Relaxed structures from a DFT study of the reaction SiH2Cl* → SiHCl* + H* (decomposition of an adsorbed fragment; the group's H moves to a surface Si atom that is two bonds from its site, and its Si atom bonds to a surface Si atom that is bonded to its site) at two neighbouring rebonded atoms at a step's foot (Si-SiH2Cl and Si-Cl) on otherwise clean Si(001)-2×1 with rebonded SB steps

They can include metastable forms and reference structures, such as a clean host or a free molecule. Learned potentials proposed many of the starting structures, and made any amorphous part.

A slab (Cl2H66Si205), relaxed in r2SCAN+rVV10 with the first 128 atoms held:
273
Lattice="15.3748 0 0 0 30.7495 0 0 0 25" pbc="T T F"
H 1.922 0.789 6
H 5.766 0.789 6
H 9.609 0.789 6
H 13.453 0.789 6
H 1.922 3.055 6
H 5.766 3.055 6
H 9.609 3.055 6
H 13.453 3.055 6
H 1.922 4.633 6
H 5.766 4.633 6
H 9.609 4.633 6
H 13.453 4.633 6
H 1.922 6.899 6
H 5.766 6.899 6
H 9.609 6.899 6
H 13.453 6.899 6
H 1.922 8.476 6
H 5.766 8.476 6
H 9.609 8.476 6
H 13.453 8.476 6
H 1.922 10.742 6
H 5.766 10.742 6
H 9.609 10.742 6
H 13.453 10.742 6
H 1.922 12.32 6
H 5.766 12.32 6
H 9.609 12.32 6
H 13.453 12.32 6
H 1.922 14.586 6
H 5.766 14.586 6
H 9.609 14.586 6
H 13.453 14.586 6
H 1.922 16.164 6
H 5.766 16.164 6
H 9.609 16.164 6
H 13.453 16.164 6
H 1.922 18.43 6
H 5.766 18.43 6
H 9.609 18.43 6
H 13.453 18.43 6
H 1.922 20.007 6
H 5.766 20.007 6
H 9.609 20.007 6
H 13.453 20.007 6
H 1.922 22.273 6
H 5.766 22.273 6
H 9.609 22.273 6
H 13.453 22.273 6
H 1.922 23.851 6
H 5.766 23.851 6
H 9.609 23.851 6
H 13.453 23.851 6
H 1.922 26.117 6
H 5.766 26.117 6
H 9.609 26.117 6
H 13.453 26.117 6
H 1.922 27.695 6
H 5.766 27.695 6
H 9.609 27.695 6
H 13.453 27.695 6
H 1.922 29.961 6
H 5.766 29.961 6
H 9.609 29.961 6
H 13.453 29.961 6
Si 1.922 1.922 6.968
Si 5.766 1.922 6.968
Si 9.609 1.922 6.968
Si 13.453 1.922 6.968
Si 1.922 5.766 6.968
Si 5.766 5.766 6.968
Si 9.609 5.766 6.968
Si 13.453 5.766 6.968
Si 1.922 9.609 6.968
Si 5.766 9.609 6.968
Si 9.609 9.609 6.968
Si 13.453 9.609 6.968
Si 1.922 13.453 6.968
Si 5.766 13.453 6.968
Si 9.609 13.453 6.968
Si 13.453 13.453 6.968
Si 1.922 17.297 6.968
Si 5.766 17.297 6.968
Si 9.609 17.297 6.968
Si 13.453 17.297 6.968
Si 1.922 21.14 6.968
Si 5.766 21.14 6.968
Si 9.609 21.14 6.968
Si 13.453 21.14 6.968
Si 1.922 24.984 6.968
Si 5.766 24.984 6.968
Si 9.609 24.984 6.968
Si 13.453 24.984 6.968
Si 1.922 28.828 6.968
Si 5.766 28.828 6.968
Si 9.609 28.828 6.968
Si 13.453 28.828 6.968
Si 0 1.922 8.327
Si 3.844 1.922 8.327
Si 7.687 1.922 8.327
Si 11.531 1.922 8.327
Si 0 5.766 8.327
Si 3.844 5.766 8.327
Si 7.687 5.766 8.327
Si 11.531 5.766 8.327
Si 0 9.609 8.327
Si 3.844 9.609 8.327
Si 7.687 9.609 8.327
Si 11.531 9.609 8.327
Si 0 13.453 8.327
Si 3.844 13.453 8.327
Si 7.687 13.453 8.327
Si 11.531 13.453 8.327
Si 0 17.297 8.327
Si 3.844 17.297 8.327
Si 7.687 17.297 8.327
Si 11.531 17.297 8.327
Si 0 21.14 8.327
Si 3.844 21.14 8.327
Si 7.687 21.14 8.327
Si 11.531 21.14 8.327
Si 0 24.984 8.327
Si 3.844 24.984 8.327
Si 7.687 24.984 8.327
Si 11.531 24.984 8.327
Si 0 28.828 8.327
Si 3.844 28.828 8.327
Si 7.687 28.828 8.327
Si 11.531 28.828 8.327
Si -0.001 3.847 9.613
Si 3.853 3.842 9.635
Si 7.686 3.841 9.619
Si 11.522 3.841 9.635
Si 3.831 11.531 9.59
Si 7.698 11.531 9.591
Si 11.534 11.516 9.633
Si 15.372 11.514 9.641
Si 3.862 26.915 9.616
Si 7.669 26.914 9.614
Si 11.552 26.914 9.614
Si 15.357 26.914 9.616
Si 3.859 15.379 9.671
Si 7.67 15.379 9.67
Si 11.551 15.375 9.677
Si 15.356 15.375 9.68
Si 3.87 19.218 9.716
Si 7.66 19.218 9.715
Si 11.56 19.217 9.716
Si 15.347 19.217 9.717
Si 3.864 23.06 9.673
Si 7.666 23.06 9.673
Si 11.552 23.06 9.673
Si 15.355 23.06 9.673
Si 0.006 7.721 9.8
Si 3.823 7.702 9.779
Si 7.7 7.706 9.768
Si 11.532 7.716 9.805
Si 0 30.728 9.782
Si 3.845 30.727 9.786
Si 7.688 30.727 9.785
Si 11.529 30.727 9.786
Si 5.764 11.652 10.838
Si 9.596 3.849 10.95
Si 1.918 3.881 10.936
Si 13.457 3.883 10.939
Si 1.942 11.44 10.926
Si 9.591 11.444 10.915
Si 9.611 26.944 10.868
Si 1.922 26.958 10.874
Si 5.778 3.86 10.954
Si 13.45 11.559 10.967
Si 1.925 15.345 10.976
Si 9.607 15.35 10.972
Si 1.922 19.206 11.024
Si 9.61 19.212 11.02
Si 1.922 23.082 10.966
Si 9.609 23.07 10.965
Si 5.767 26.87 10.962
Si 13.453 26.869 10.962
Si 5.765 15.447 11.064
Si 13.452 15.406 11.089
Si 5.764 23.023 11.081
Si 13.454 23.019 11.082
Si 5.767 7.748 11.154
Si 9.594 7.754 11.246
Si 13.462 7.751 11.246
Si 5.765 19.226 11.182
Si 13.453 19.21 11.188
Si 1.918 30.69 11.221
Si 5.768 30.676 11.226
Si 9.608 30.687 11.226
Si 13.457 30.669 11.22
Si 1.925 7.739 11.268
Si 1.932 13.357 12.195
Si 9.605 13.359 12.188
Si 1.923 25.064 12.185
Si 9.61 25.055 12.18
Si 5.768 9.878 12.273
Si 5.766 13.479 12.301
Si 1.923 17.249 12.331
Si 9.607 17.253 12.324
Si 1.922 21.176 12.31
Si 9.608 21.172 12.319
Si 5.767 24.986 12.349
Si 13.452 24.984 12.349
Si 1.941 2.007 12.421
Si 5.782 1.998 12.431
Si 9.592 2 12.435
Si 13.435 1.995 12.419
Si 5.789 5.716 12.423
Si 9.584 5.686 12.429
Si 13.444 13.442 12.363
Si 1.826 5.671 12.465
Si 13.547 5.684 12.464
Si 13.459 9.831 12.548
Si 1.922 28.633 12.521
Si 5.768 28.61 12.541
Si 9.611 28.622 12.516
Si 13.452 28.606 12.543
Si 1.982 9.786 12.63
Si 9.535 9.794 12.612
Si 5.766 17.275 12.567
Si 13.452 17.252 12.578
Si 5.766 21.178 12.566
Si 13.452 21.169 12.565
Si 15.372 3.002 13.214
Si 3.856 2.731 13.531
Si 11.524 2.724 13.532
Si 3.828 5.044 13.497
Si 11.551 5.035 13.5
Si 7.711 13.067 13.546
Si 7.684 2.667 13.607
Si 0.054 13.057 13.582
Si 3.827 13.054 13.551
Si 11.466 13.059 13.587
Si 0.049 25.378 13.569
Si 3.796 25.38 13.569
Si 7.742 25.364 13.566
Si 11.478 25.366 13.568
Si 7.682 5.067 13.663
Si 0.023 10.594 13.723
Si 4.015 10.586 13.732
Si 7.518 10.597 13.735
Si 11.502 10.566 13.742
Si 7.704 27.841 13.682
Si 11.516 27.843 13.689
Si 0.014 27.853 13.69
Si 3.832 27.854 13.686
Si 0.105 17.129 13.837
Si 3.747 17.141 13.83
Si 11.42 17.145 13.834
Si 7.788 17.157 13.827
Si 0.107 21.276 13.812
Si 3.735 21.273 13.812
Si 7.792 21.289 13.824
Si 11.426 21.28 13.823
Si 15.373 5.215 13.918
Si 3.09 15.01 14.743
Si 0.78 23.41 14.705
Si 3.064 23.409 14.707
Si 0.782 15.008 14.774
Si 8.427 15.024 14.762
Si 10.726 15.024 14.758
Si 0.796 19.205 14.78
Si 3.062 19.206 14.799
Si 8.463 19.223 14.82
Si 10.748 19.216 14.822
Si 8.456 23.411 14.765
Si 10.758 23.408 14.751
H 7.683 5.59 15.059
H 5.771 8.364 15.095
Si 5.769 9.854 15.2
Cl 11.524 9.893 15.709
Cl 5.768 10.336 17.212

A slab (Cl2H66Si205), relaxed in r2SCAN+rVV10 with the first 128 atoms held:
273
Lattice="15.3748 0 0 0 30.7495 0 0 0 25" pbc="T T F"
H 1.922 0.789 6
H 5.766 0.789 6
H 9.609 0.789 6
H 13.453 0.789 6
H 1.922 3.055 6
H 5.766 3.055 6
H 9.609 3.055 6
H 13.453 3.055 6
H 1.922 4.633 6
H 5.766 4.633 6
H 9.609 4.633 6
H 13.453 4.633 6
H 1.922 6.899 6
H 5.766 6.899 6
H 9.609 6.899 6
H 13.453 6.899 6
H 1.922 8.476 6
H 5.766 8.476 6
H 9.609 8.476 6
H 13.453 8.476 6
H 1.922 10.742 6
H 5.766 10.742 6
H 9.609 10.742 6
H 13.453 10.742 6
H 1.922 12.32 6
H 5.766 12.32 6
H 9.609 12.32 6
H 13.453 12.32 6
H 1.922 14.586 6
H 5.766 14.586 6
H 9.609 14.586 6
H 13.453 14.586 6
H 1.922 16.164 6
H 5.766 16.164 6
H 9.609 16.164 6
H 13.453 16.164 6
H 1.922 18.43 6
H 5.766 18.43 6
H 9.609 18.43 6
H 13.453 18.43 6
H 1.922 20.007 6
H 5.766 20.007 6
H 9.609 20.007 6
H 13.453 20.007 6
H 1.922 22.273 6
H 5.766 22.273 6
H 9.609 22.273 6
H 13.453 22.273 6
H 1.922 23.851 6
H 5.766 23.851 6
H 9.609 23.851 6
H 13.453 23.851 6
H 1.922 26.117 6
H 5.766 26.117 6
H 9.609 26.117 6
H 13.453 26.117 6
H 1.922 27.695 6
H 5.766 27.695 6
H 9.609 27.695 6
H 13.453 27.695 6
H 1.922 29.961 6
H 5.766 29.961 6
H 9.609 29.961 6
H 13.453 29.961 6
Si 1.922 1.922 6.968
Si 5.766 1.922 6.968
Si 9.609 1.922 6.968
Si 13.453 1.922 6.968
Si 1.922 5.766 6.968
Si 5.766 5.766 6.968
Si 9.609 5.766 6.968
Si 13.453 5.766 6.968
Si 1.922 9.609 6.968
Si 5.766 9.609 6.968
Si 9.609 9.609 6.968
Si 13.453 9.609 6.968
Si 1.922 13.453 6.968
Si 5.766 13.453 6.968
Si 9.609 13.453 6.968
Si 13.453 13.453 6.968
Si 1.922 17.297 6.968
Si 5.766 17.297 6.968
Si 9.609 17.297 6.968
Si 13.453 17.297 6.968
Si 1.922 21.14 6.968
Si 5.766 21.14 6.968
Si 9.609 21.14 6.968
Si 13.453 21.14 6.968
Si 1.922 24.984 6.968
Si 5.766 24.984 6.968
Si 9.609 24.984 6.968
Si 13.453 24.984 6.968
Si 1.922 28.828 6.968
Si 5.766 28.828 6.968
Si 9.609 28.828 6.968
Si 13.453 28.828 6.968
Si 0 1.922 8.327
Si 3.844 1.922 8.327
Si 7.687 1.922 8.327
Si 11.531 1.922 8.327
Si 0 5.766 8.327
Si 3.844 5.766 8.327
Si 7.687 5.766 8.327
Si 11.531 5.766 8.327
Si 0 9.609 8.327
Si 3.844 9.609 8.327
Si 7.687 9.609 8.327
Si 11.531 9.609 8.327
Si 0 13.453 8.327
Si 3.844 13.453 8.327
Si 7.687 13.453 8.327
Si 11.531 13.453 8.327
Si 0 17.297 8.327
Si 3.844 17.297 8.327
Si 7.687 17.297 8.327
Si 11.531 17.297 8.327
Si 0 21.14 8.327
Si 3.844 21.14 8.327
Si 7.687 21.14 8.327
Si 11.531 21.14 8.327
Si 0 24.984 8.327
Si 3.844 24.984 8.327
Si 7.687 24.984 8.327
Si 11.531 24.984 8.327
Si 0 28.828 8.327
Si 3.844 28.828 8.327
Si 7.687 28.828 8.327
Si 11.531 28.828 8.327
Si 3.844 3.834 9.617
Si 11.531 3.834 9.616
Si -0.001 3.854 9.616
Si 7.686 3.854 9.617
Si -0.001 11.514 9.64
Si 3.831 11.53 9.591
Si 7.7 11.532 9.594
Si 11.532 11.517 9.637
Si 3.862 26.915 9.616
Si 7.669 26.915 9.616
Si 11.55 26.914 9.614
Si 15.358 26.915 9.617
Si 3.857 15.378 9.668
Si 7.666 15.379 9.666
Si 11.558 15.374 9.672
Si 15.359 15.374 9.677
Si 3.87 19.218 9.715
Si 7.659 19.217 9.717
Si 11.558 19.215 9.719
Si 15.346 19.216 9.717
Si 3.864 23.06 9.673
Si 7.667 23.06 9.674
Si 11.551 23.059 9.674
Si 15.354 23.06 9.674
Si 0.006 7.721 9.799
Si 3.831 7.699 9.784
Si 7.7 7.706 9.77
Si 11.524 7.712 9.81
Si 0.001 30.733 9.797
Si 3.844 30.725 9.785
Si 7.688 30.733 9.796
Si 11.531 30.724 9.785
Si 5.765 11.649 10.838
Si 1.922 3.845 10.939
Si 9.608 3.844 10.94
Si 13.453 3.846 10.942
Si 5.765 3.853 10.944
Si 1.943 11.437 10.927
Si 9.59 11.447 10.927
Si 1.923 26.962 10.875
Si 9.61 26.951 10.871
Si 13.452 11.556 10.964
Si 1.925 15.343 10.976
Si 9.609 15.349 10.954
Si 1.921 19.206 11.023
Si 9.607 19.203 11.028
Si 1.922 23.083 10.967
Si 9.609 23.07 10.969
Si 5.766 26.876 10.962
Si 13.452 26.873 10.962
Si 5.761 15.443 11.06
Si 13.458 15.404 11.084
Si 5.765 23.025 11.082
Si 13.452 23.018 11.083
Si 5.773 7.736 11.169
Si 13.457 7.755 11.244
Si 5.764 19.223 11.181
Si 13.453 19.206 11.188
Si 1.929 30.709 11.234
Si 5.761 30.692 11.232
Si 9.615 30.704 11.233
Si 13.447 30.689 11.233
Si 1.929 7.741 11.263
Si 9.589 7.742 11.26
Si 1.933 13.355 12.196
Si 9.598 13.372 12.185
Si 1.922 25.067 12.185
Si 9.61 25.058 12.181
Si 5.775 9.876 12.277
Si 5.774 13.476 12.298
Si 1.923 17.248 12.33
Si 9.603 17.238 12.318
Si 1.921 21.176 12.309
Si 9.61 21.168 12.325
Si 5.767 24.99 12.349
Si 13.453 24.985 12.348
Si 13.449 13.44 12.356
Si 2.032 2.016 12.461
Si 5.662 2.009 12.458
Si 9.716 2.013 12.461
Si 13.349 2.005 12.458
Si 1.814 5.673 12.46
Si 5.87 5.702 12.458
Si 9.498 5.673 12.464
Si 13.557 5.685 12.461
Si 1.924 28.641 12.519
Si 5.765 28.617 12.541
Si 9.613 28.632 12.519
Si 13.45 28.613 12.541
Si 1.983 9.785 12.632
Si 9.53 9.795 12.623
Si 13.457 9.834 12.552
Si 13.45 17.244 12.574
Si 5.768 17.27 12.562
Si 5.764 21.175 12.564
Si 13.453 21.165 12.564
Si 0 2.905 13.194
Si 7.686 2.908 13.194
Si 3.848 4.792 13.192
Si 11.53 4.787 13.198
Si 3.832 13.053 13.545
Si 0.054 13.051 13.581
Si 7.716 13.096 13.56
Si 11.468 13.078 13.575
Si 0.049 25.384 13.566
Si 3.796 25.381 13.569
Si 7.741 25.372 13.567
Si 11.48 25.363 13.569
Si 0.023 10.59 13.729
Si 4.019 10.586 13.733
Si 7.521 10.621 13.738
Si 11.497 10.583 13.742
Si 11.517 27.842 13.684
Si 0.014 27.86 13.686
Si 3.83 27.854 13.684
Si 7.703 27.852 13.685
Si 0.103 17.127 13.834
Si 3.749 17.141 13.827
Si 7.789 17.107 13.815
Si 11.417 17.104 13.824
Si 0.108 21.276 13.812
Si 3.734 21.275 13.811
Si 7.788 21.272 13.824
Si 11.429 21.256 13.827
Si 3.85 2.565 13.908
Si 11.534 2.558 13.907
Si 7.681 5.136 13.911
Si 15.372 5.131 13.91
Si 3.097 15.007 14.739
Si 0.778 23.412 14.708
Si 3.063 23.409 14.707
Si 8.47 23.403 14.726
Si 10.762 23.393 14.733
Si 0.791 15.005 14.756
Si 0.795 19.203 14.776
Si 3.061 19.206 14.796
Si 8.495 19.186 14.75
Si 10.764 19.18 14.82
Si 8.369 15 14.915
Si 10.779 14.996 14.863
H 5.791 8.384 15.119
Si 5.777 9.875 15.207
Cl 11.529 9.924 15.714
H 7.881 15.015 16.324
Cl 5.77 10.384 17.213

A slab (Cl2H66Si205), relaxed in r2SCAN+rVV10 with the first 128 atoms held:
273
Lattice="15.3748 0 0 0 30.7495 0 0 0 25" pbc="T T F"
H 1.922 0.789 6
H 5.766 0.789 6
H 9.609 0.789 6
H 13.453 0.789 6
H 1.922 3.055 6
H 5.766 3.055 6
H 9.609 3.055 6
H 13.453 3.055 6
H 1.922 4.633 6
H 5.766 4.633 6
H 9.609 4.633 6
H 13.453 4.633 6
H 1.922 6.899 6
H 5.766 6.899 6
H 9.609 6.899 6
H 13.453 6.899 6
H 1.922 8.476 6
H 5.766 8.476 6
H 9.609 8.476 6
H 13.453 8.476 6
H 1.922 10.742 6
H 5.766 10.742 6
H 9.609 10.742 6
H 13.453 10.742 6
H 1.922 12.32 6
H 5.766 12.32 6
H 9.609 12.32 6
H 13.453 12.32 6
H 1.922 14.586 6
H 5.766 14.586 6
H 9.609 14.586 6
H 13.453 14.586 6
H 1.922 16.164 6
H 5.766 16.164 6
H 9.609 16.164 6
H 13.453 16.164 6
H 1.922 18.43 6
H 5.766 18.43 6
H 9.609 18.43 6
H 13.453 18.43 6
H 1.922 20.007 6
H 5.766 20.007 6
H 9.609 20.007 6
H 13.453 20.007 6
H 1.922 22.273 6
H 5.766 22.273 6
H 9.609 22.273 6
H 13.453 22.273 6
H 1.922 23.851 6
H 5.766 23.851 6
H 9.609 23.851 6
H 13.453 23.851 6
H 1.922 26.117 6
H 5.766 26.117 6
H 9.609 26.117 6
H 13.453 26.117 6
H 1.922 27.695 6
H 5.766 27.695 6
H 9.609 27.695 6
H 13.453 27.695 6
H 1.922 29.961 6
H 5.766 29.961 6
H 9.609 29.961 6
H 13.453 29.961 6
Si 1.922 1.922 6.968
Si 5.766 1.922 6.968
Si 9.609 1.922 6.968
Si 13.453 1.922 6.968
Si 1.922 5.766 6.968
Si 5.766 5.766 6.968
Si 9.609 5.766 6.968
Si 13.453 5.766 6.968
Si 1.922 9.609 6.968
Si 5.766 9.609 6.968
Si 9.609 9.609 6.968
Si 13.453 9.609 6.968
Si 1.922 13.453 6.968
Si 5.766 13.453 6.968
Si 9.609 13.453 6.968
Si 13.453 13.453 6.968
Si 1.922 17.297 6.968
Si 5.766 17.297 6.968
Si 9.609 17.297 6.968
Si 13.453 17.297 6.968
Si 1.922 21.14 6.968
Si 5.766 21.14 6.968
Si 9.609 21.14 6.968
Si 13.453 21.14 6.968
Si 1.922 24.984 6.968
Si 5.766 24.984 6.968
Si 9.609 24.984 6.968
Si 13.453 24.984 6.968
Si 1.922 28.828 6.968
Si 5.766 28.828 6.968
Si 9.609 28.828 6.968
Si 13.453 28.828 6.968
Si 0 1.922 8.327
Si 3.844 1.922 8.327
Si 7.687 1.922 8.327
Si 11.531 1.922 8.327
Si 0 5.766 8.327
Si 3.844 5.766 8.327
Si 7.687 5.766 8.327
Si 11.531 5.766 8.327
Si 0 9.609 8.327
Si 3.844 9.609 8.327
Si 7.687 9.609 8.327
Si 11.531 9.609 8.327
Si 0 13.453 8.327
Si 3.844 13.453 8.327
Si 7.687 13.453 8.327
Si 11.531 13.453 8.327
Si 0 17.297 8.327
Si 3.844 17.297 8.327
Si 7.687 17.297 8.327
Si 11.531 17.297 8.327
Si 0 21.14 8.327
Si 3.844 21.14 8.327
Si 7.687 21.14 8.327
Si 11.531 21.14 8.327
Si 0 24.984 8.327
Si 3.844 24.984 8.327
Si 7.687 24.984 8.327
Si 11.531 24.984 8.327
Si 0 28.828 8.327
Si 3.844 28.828 8.327
Si 7.687 28.828 8.327
Si 11.531 28.828 8.327
Si 3.847 3.834 9.617
Si 11.533 3.834 9.615
Si 0.002 3.854 9.617
Si 7.688 3.854 9.618
Si 3.827 11.531 9.588
Si 7.702 11.533 9.59
Si 11.529 11.516 9.639
Si 15.373 11.513 9.642
Si 3.862 26.915 9.616
Si 7.669 26.914 9.615
Si 11.549 26.914 9.615
Si 15.357 26.915 9.617
Si 3.857 15.378 9.668
Si 7.666 15.379 9.665
Si 11.557 15.374 9.673
Si 15.358 15.374 9.676
Si 3.87 19.218 9.715
Si 7.659 19.217 9.716
Si 11.558 19.215 9.719
Si 15.346 19.216 9.717
Si 3.864 23.06 9.673
Si 7.668 23.06 9.674
Si 11.551 23.059 9.674
Si 15.354 23.06 9.673
Si 0.006 7.722 9.801
Si 3.832 7.7 9.787
Si 7.698 7.707 9.773
Si 11.522 7.713 9.812
Si 0.002 30.733 9.797
Si 3.844 30.724 9.784
Si 7.689 30.732 9.796
Si 11.532 30.723 9.784
Si 5.764 11.649 10.824
Si 1.924 3.846 10.939
Si 9.611 3.842 10.939
Si 13.454 3.846 10.941
Si 5.767 3.853 10.945
Si 1.942 11.435 10.931
Si 9.587 11.443 10.933
Si 1.923 26.962 10.875
Si 9.609 26.951 10.871
Si 13.45 11.555 10.965
Si 1.925 15.344 10.974
Si 9.607 15.348 10.955
Si 1.921 19.207 11.022
Si 9.607 19.204 11.027
Si 1.921 23.084 10.966
Si 9.609 23.07 10.969
Si 5.766 26.876 10.963
Si 13.452 26.873 10.962
Si 5.761 15.445 11.057
Si 13.457 15.404 11.084
Si 5.766 23.025 11.082
Si 13.452 23.018 11.083
Si 5.772 7.738 11.176
Si 13.456 7.754 11.244
Si 5.764 19.224 11.18
Si 13.452 19.206 11.188
Si 1.93 30.711 11.234
Si 5.76 30.69 11.231
Si 9.618 30.701 11.231
Si 13.448 30.689 11.233
Si 1.93 7.742 11.267
Si 9.586 7.741 11.264
Si 1.931 13.356 12.195
Si 9.595 13.37 12.186
Si 1.923 25.067 12.185
Si 9.61 25.057 12.181
Si 5.771 9.888 12.273
Si 5.774 13.476 12.286
Si 1.923 17.249 12.328
Si 9.603 17.238 12.318
Si 1.921 21.177 12.309
Si 9.609 21.168 12.325
Si 5.767 24.99 12.349
Si 13.452 24.985 12.347
Si 13.447 13.441 12.357
Si 2.035 2.017 12.463
Si 5.659 2.005 12.454
Si 9.723 2.007 12.457
Si 13.351 2.005 12.458
Si 1.818 5.672 12.463
Si 5.871 5.701 12.461
Si 9.501 5.67 12.465
Si 13.559 5.684 12.462
Si 1.926 28.642 12.519
Si 5.765 28.617 12.54
Si 9.614 28.631 12.519
Si 13.449 28.614 12.541
Si 1.981 9.786 12.641
Si 9.525 9.794 12.636
Si 13.454 9.833 12.553
Si 13.449 17.245 12.574
Si 5.768 17.272 12.56
Si 5.764 21.175 12.563
Si 13.452 21.166 12.565
Si 0.003 2.905 13.194
Si 7.69 2.894 13.181
Si 3.851 4.793 13.199
Si 11.533 4.785 13.199
Si 3.835 13.058 13.538
Si 0.052 13.051 13.582
Si 7.708 13.097 13.558
Si 11.466 13.078 13.577
Si 0.048 25.383 13.566
Si 3.796 25.382 13.569
Si 7.74 25.374 13.567
Si 11.479 25.363 13.568
Si 0.018 10.59 13.73
Si 4.026 10.589 13.735
Si 7.501 10.615 13.748
Si 11.495 10.583 13.745
Si 11.518 27.841 13.687
Si 0.014 27.859 13.681
Si 3.831 27.856 13.686
Si 7.703 27.854 13.686
Si 0.104 17.128 13.833
Si 3.749 17.145 13.825
Si 7.788 17.11 13.813
Si 11.416 17.104 13.825
Si 0.107 21.276 13.811
Si 3.734 21.277 13.81
Si 7.786 21.27 13.825
Si 11.427 21.258 13.826
Si 3.853 2.562 13.912
Si 11.537 2.555 13.909
Si -0.001 5.131 13.91
Si 7.683 5.114 13.901
Si 3.1 15.011 14.735
Si 0.778 23.412 14.709
Si 3.063 23.411 14.706
Si 8.475 23.402 14.716
Si 10.765 23.394 14.739
Si 0.793 15.005 14.752
Si 0.797 19.204 14.775
Si 3.063 19.208 14.798
Si 8.49 19.187 14.759
Si 10.761 19.181 14.816
Si 8.365 15.003 14.91
Si 10.775 14.996 14.862
Si 5.758 9.991 15.309
Cl 5.748 7.92 15.48
Cl 11.533 9.929 15.72
H 7.877 15.017 16.32
H 5.754 10.51 16.706
